Relaxed surfaces of TiCHfN (P4/nmm)

Miller indices refer to the conventional cell with roughly a = 3.1 Å, c = 8.9 Å. A slab's termination, or an adsorbate's site, needn't be the most stable one. Unless it was free, the lattice is the bulk crystal's, which may come from another functional.

A (110) slab (8 C, 8 Hf, 8 N and 8 Ti atoms), relaxed in r2SCAN:
32
Lattice="4.4858 0 0 0 8.8025 0 0 0 21.7287" pbc="T T F"
C 0 3.174 7.404
C 2.243 5.628 7.404
Hf 2.243 3.21 7.511
Hf 0 5.593 7.511
N 2.243 1.005 7.66
N 0 7.798 7.66
Ti 0 1.045 7.784
Ti 2.243 7.757 7.784
C 2.243 3.227 9.692
C 0 5.576 9.692
N 0 1.037 9.751
Ti 2.243 1.114 9.827
Hf 0 3.288 9.752
Hf 2.243 5.514 9.752
Ti 0 7.689 9.827
N 2.243 7.765 9.751
Ti 0 1.114 11.901
Ti 2.243 7.689 11.901
N 2.243 1.037 11.978
C 0 3.227 12.037
Hf 2.243 3.288 11.977
Hf 0 5.514 11.977
C 2.243 5.576 12.037
N 0 7.765 11.978
Ti 2.243 1.045 13.945
Ti 0 7.757 13.945
N 0 1.005 14.069
N 2.243 7.798 14.069
Hf 0 3.21 14.218
Hf 2.243 5.593 14.218
C 2.243 3.174 14.325
C 0 5.628 14.325

A (110) slab with H added as an adsorbate (16 C, 1 H, 16 Hf, 16 N and 16 Ti atoms), relaxed in r2SCAN with the first 32 atoms held:
65
Lattice="-8.9717 0 0 -4.4858 -8.8025 0 0 0 21.7287" pbc="T T F"
C -8.972 -5.628 6.154
C -4.486 -5.628 6.154
C -6.729 -3.174 6.154
C -2.243 -3.174 6.154
Hf -11.215 -5.593 6.261
Hf -6.729 -5.593 6.261
Hf -8.972 -3.21 6.261
Hf -4.486 -3.21 6.261
N -11.215 -7.798 6.41
N -6.729 -7.798 6.41
N -8.972 -1.005 6.41
N -4.486 -1.005 6.41
Ti -8.972 -7.757 6.534
Ti -4.486 -7.757 6.534
Ti -6.729 -1.045 6.534
Ti -2.243 -1.045 6.534
C -11.215 -5.576 8.442
C -6.729 -5.576 8.442
C -8.972 -3.227 8.442
C -4.486 -3.227 8.442
N -8.972 -7.765 8.501
N -4.486 -7.765 8.501
Hf -8.972 -5.514 8.502
Hf -4.486 -5.514 8.502
Hf -6.729 -3.288 8.502
Hf -2.243 -3.288 8.502
N -6.729 -1.037 8.501
N -2.243 -1.037 8.501
Ti -11.215 -7.689 8.577
Ti -6.729 -7.689 8.577
Ti -8.972 -1.114 8.577
Ti -4.486 -1.114 8.577
Ti -8.964 -7.699 10.648
Ti -4.493 -7.702 10.647
Ti -6.724 -1.104 10.638
Ti -2.242 -1.099 10.634
N -11.213 -7.766 10.729
N -6.729 -7.764 10.726
Hf -11.218 -5.51 10.734
Hf -6.731 -5.513 10.714
Hf -8.967 -3.285 10.723
Hf -4.489 -3.285 10.723
N -8.97 -1.037 10.725
N -4.484 -1.038 10.725
C -8.977 -5.575 10.799
C -4.484 -5.576 10.796
C -6.727 -3.224 10.787
C -2.242 -3.225 10.793
Ti -11.204 -7.825 12.675
Ti -6.729 -7.765 12.687
Ti -8.973 -1.039 12.689
Ti -4.479 -1.042 12.69
N -8.962 -7.802 12.824
N -4.485 -7.803 12.827
N -6.725 -1.008 12.829
N -2.239 -1.003 12.824
Hf -4.527 -5.591 12.949
Hf -8.93 -5.587 12.955
Hf -6.727 -3.205 12.965
Hf -2.238 -3.156 12.951
C -6.723 -5.62 13.079
C -8.969 -3.173 13.078
C -4.481 -3.174 13.079
C -11.204 -5.633 13.159
H -11.474 -5.416 14.228
